Relaxed surfaces of Sn2Nb (I4/mcm)

Miller indices refer to the conventional cell with roughly a = 6.8 Å, c = 5.7 Å. A slab's termination, or an adsorbate's site, needn't be the most stable one. Unless it was free, the lattice is the bulk crystal's, which may come from another functional.

A (101) slab (4 Nb and 8 Sn atoms), relaxed in RPBE:
12
Lattice="5.7208 0 0 -1.3838 5.551 0 0 0 22.1594" pbc="T T F"
Sn 0.204 2.237 7.444
Sn 2.129 5.266 7.655
Nb -0.663 4.934 7.816
Sn 3.46 3.304 9.573
Nb 0.591 3.971 9.991
Sn 0.596 0.969 10.384
Sn 3.555 0.257 11.776
Nb 2.177 2.806 12.168
Sn -0.693 3.473 12.586
Nb 3.431 1.844 14.343
Sn 0.639 1.512 14.504
Sn 2.563 4.541 14.715

A (101) slab with H added as an adsorbate (1 H, 8 Nb and 16 Sn atoms), relaxed in RPBE with the first 12 atoms held:
25
Lattice="4.337 5.551 0 -7.1047 5.551 0 0 0 22.1594" pbc="T T F"
Sn 0.204 2.237 6.194
Sn -1.179 7.787 6.194
Sn -3.592 5.266 6.405
Sn 2.129 5.266 6.405
Nb -0.663 4.934 6.566
Nb -2.047 10.485 6.566
Sn -2.26 3.304 8.323
Sn -3.644 8.855 8.323
Nb 0.591 3.971 8.741
Nb -0.793 9.522 8.741
Sn 0.596 0.969 9.134
Sn -0.788 6.52 9.134
Sn -3.551 5.808 10.473
Sn 2.209 5.82 10.485
Nb -3.553 2.798 10.915
Nb 2.175 2.8 10.895
Sn -0.705 3.624 11.432
Sn -2.058 9.054 11.369
Sn -0.733 6.497 12.736
Nb -3.692 7.395 13.045
Nb 2.003 7.353 13.116
Sn 0.625 1.54 13.225
Sn -3.263 4.518 13.427
Sn 2.59 4.533 13.421
H 0.572 7.534 14.296

A (101) slab with H added as an adsorbate (1 H, 8 Nb and 16 Sn atoms), relaxed in RPBE with the first 12 atoms held:
25
Lattice="4.337 5.551 0 -7.1047 5.551 0 0 0 22.1594" pbc="T T F"
Sn 0.204 2.237 6.194
Sn -1.179 7.787 6.194
Sn -3.592 5.266 6.405
Sn 2.129 5.266 6.405
Nb -0.663 4.934 6.566
Nb -2.047 10.485 6.566
Sn -2.26 3.304 8.323
Sn -3.644 8.855 8.323
Nb 0.591 3.971 8.741
Nb -0.793 9.522 8.741
Sn 0.596 0.969 9.134
Sn -0.788 6.52 9.134
Sn -3.435 5.794 10.447
Sn 2.121 5.795 10.556
Nb -3.575 2.812 10.933
Nb 2.158 2.79 10.921
Sn -0.718 3.365 11.296
Sn -2.103 8.981 11.317
H -5.225 6.775 12.03
Nb -2.331 1.836 13.13
Nb -3.752 7.357 13.111
Sn -0.797 7.125 13.334
Sn -3.232 4.528 13.477
Sn 2.57 4.558 13.46
Sn 0.524 1.819 13.714

A (101) slab (8 Nb and 16 Sn atoms), relaxed in RPBE with the first 12 atoms held:
24
Lattice="4.337 5.551 0 -7.1047 5.551 0 0 0 22.1594" pbc="T T F"
Sn 0.204 2.237 6.194
Sn -1.179 7.787 6.194
Sn -3.592 5.266 6.405
Sn 2.129 5.266 6.405
Nb -0.663 4.934 6.566
Nb -2.047 10.485 6.566
Sn -2.26 3.304 8.323
Sn -3.644 8.855 8.323
Nb 0.591 3.971 8.741
Nb -0.793 9.522 8.741
Sn 0.596 0.969 9.134
Sn -0.788 6.52 9.134
Sn -3.579 5.788 10.552
Sn 2.144 5.788 10.551
Nb -3.54 2.798 10.931
Nb 2.181 2.797 10.928
Sn -0.69 3.429 11.325
Sn -2.075 8.983 11.325
Nb -2.288 1.826 13.107
Nb -3.673 7.378 13.106
Sn 0.639 1.547 13.306
Sn -0.743 7.097 13.299
Sn -3.138 4.527 13.49
Sn 2.573 4.526 13.484
